Relaxed crystal structures

Na2CeI6 (R-3), relaxed in r2SCAN+rVV10:
{"group": "R-3", "cell": {"a": 7.708, "c": 20.717}, "sites": [["Na", "6c", 0, 0, 0.3309], ["Ce", "3a", 0, 0, 0], ["I", "18f", -0.0054, 0.3155, 0.9141]]}

Tl2TeI6 (P21/c), relaxed in r2SCAN+rVV10:
{"group": "P2_1/n", "cell": {"a": 7.681, "b": 8.342, "c": 11.259, "beta": 90.81}, "sites": [["Tl", "4e", 0.9627, 0.596, 0.2529], ["Te", "2a", 0, 0, 0], ["I", "4e", 0.0934, 0.9938, 0.2553], ["I", "4e", 0.6826, 0.8084, 0.0443], ["I", "4e", 0.1872, 0.6947, 0.9606]]}

Tl2HfI6 (P21/c), relaxed in r2SCAN+rVV10:
{"group": "P2_1/n", "cell": {"a": 7.706, "b": 8.283, "c": 11.08, "beta": 90.91}, "sites": [["Tl", "4e", 0.9697, 0.5895, 0.2529], ["Hf", "2a", 0, 0, 0], ["I", "4e", 0.0911, 0.9899, 0.2491], ["I", "4e", 0.6961, 0.8139, 0.0444], ["I", "4e", 0.1836, 0.7072, 0.9593]]}

PbPt2I6 (P-1), relaxed in r2SCAN+rVV10:
{"group": "P-1", "cell": {"a": 4.547, "b": 7.31, "c": 10.525, "alpha": 93.71, "beta": 90.15, "gamma": 110.86}, "sites": [["Pb", "1g", 0, 0.5, 0.5], ["Pt", "2i", 0.1738, -0.015, 0.1641], ["I", "2i", 0.0043, 0.2337, 0.0463], ["I", "2i", 0.3212, 0.1918, 0.3851], ["I", "2i", 0.3498, 0.7135, 0.2551]]}

PdPt2I6 (P-1), relaxed in r2SCAN+rVV10:
{"group": "P-1", "cell": {"a": 6.598, "b": 6.975, "c": 7.295, "alpha": 81.97, "beta": 64.96, "gamma": 73.48}, "sites": [["Pd", "1g", 0, 0.5, 0.5], ["Pt", "2i", 0.1671, -0.0116, 0.1658], ["I", "2i", 0.955, 0.7632, 0.0945], ["I", "2i", 0.3485, 0.2444, 0.2349], ["I", "2i", 0.2906, 0.7259, 0.4173]]}

PdPt2I6 (P-1), relaxed in r2SCAN+rVV10:
{"group": "P-1", "cell": {"a": 8.875, "b": 8.941, "c": 8.893, "alpha": 107.26, "beta": 107.44, "gamma": 107.64}, "sites": [["Pd", "2i", 0.327, 0.1048, 0.044], ["Pt", "2i", 0.0434, 0.3264, 0.1035], ["Pt", "2i", 0.1063, 0.045, 0.33], ["I", "2i", 0.3691, 0.4308, 0.143], ["I", "2i", 0.1449, 0.3687, 0.4289], ["I", "2i", 0.433, 0.1465, 0.3733], ["I", "2i", 0.2819, 0.7774, 0.9376], ["I", "2i", 0.9361, 0.2777, 0.7763], ["I", "2i", 0.7782, 0.9377, 0.2822]]}

HgPt2I6 (Pc), relaxed in r2SCAN+rVV10:
{"group": "Pc", "cell": {"a": 10.725, "b": 8.606, "c": 7.066, "beta": 88.83}, "sites": [["Hg", "2a", 0.495, 0.3671, 0.225], ["Pt", "2a", 0.1554, 0.8799, 0.8781], ["Pt", "2a", 0.8715, 0.6202, -0.0045], ["I", "2a", -0.0002, 0.8383, 0.1599], ["I", "2a", 0.0256, 0.6634, 0.7107], ["I", "2a", 0.2907, 0.0771, 0.0692], ["I", "2a", 0.744, 0.4049, 0.8157], ["I", "2a", 0.3595, 0.6134, 0.1278], ["I", "2a", 0.6372, 0.1227, 0.2871]]}

Hg2PtI6 (P21/c), relaxed in r2SCAN+rVV10:
{"group": "P2_1/c", "cell": {"a": 20.36, "b": 4.509, "c": 7.29, "beta": 95.61}, "sites": [["Pt", "2a", 0, 0, 0], ["Hg", "4e", 0.3266, 0.9977, 0.8502], ["I", "4e", 0.0731, 0.3098, 0.7933], ["I", "4e", 0.2355, 0.9911, 0.0909], ["I", "4e", 0.4175, 0.004, 0.6088]]}

Pb2PtI6 (P21/c), relaxed in r2SCAN+rVV10:
{"group": "P2_1/c", "cell": {"a": 21.337, "b": 4.53, "c": 7.474, "beta": 104.37}, "sites": [["Pt", "2a", 0, 0, 0], ["Pb", "4e", 0.3246, 1.0062, 0.8888], ["I", "4e", 0.071, 0.2776, 0.8108], ["I", "4e", 0.2301, 0.9877, 0.1619], ["I", "4e", 0.4194, -0.0073, 0.6153]]}

Pb2PtI6 (P21/c), relaxed in r2SCAN:
{"group": "P2_1/c", "cell": {"a": 22.118, "b": 4.641, "c": 7.517, "beta": 104.19}, "sites": [["Pt", "2a", 0, 0, 0], ["Pb", "4e", 0.3251, 0.002, 0.8915], ["I", "4e", 0.0678, 0.2655, 0.8051], ["I", "4e", 0.2348, 0.9953, 0.1692], ["I", "4e", 0.4154, 0.9973, 0.6137]]}

Pb2PtI6 (P21/c), relaxed in r2SCAN+rVV10:
{"group": "P2_1/c", "cell": {"a": 10.778, "b": 8.21, "c": 7.918, "beta": 97.43}, "sites": [["Pt", "2a", 0, 0, 0], ["Pb", "4e", 0.343, 0.0305, 0.7713], ["I", "4e", 0.2244, 0.3942, 0.613], ["I", "4e", 0.0805, 0.6321, 0.2318], ["I", "4e", 0.448, 0.7722, 0.4886]]}

Pb2PtI6 (P-1), relaxed in r2SCAN+rVV10:
{"group": "P-1", "cell": {"a": 21.571, "b": 4.523, "c": 7.7, "alpha": 89.89, "beta": 105.03, "gamma": 90.42}, "sites": [["Pt", "1a", 0, 0, 0], ["Pt", "1b", 0, 0, 0.5], ["Pb", "2i", 0.3274, 1.0008, 0.8776], ["Pb", "2i", 0.3287, 0.4919, 0.3816], ["I", "2i", 0.0812, 0.1126, 0.3091], ["I", "2i", 0.0684, 0.2337, 0.7992], ["I", "2i", 0.2372, 0.9848, 0.1482], ["I", "2i", 0.2342, 0.5018, 0.6475], ["I", "2i", 0.4212, 0.9931, 0.6117], ["I", "2i", 0.4197, 0.5033, 0.1101]]}
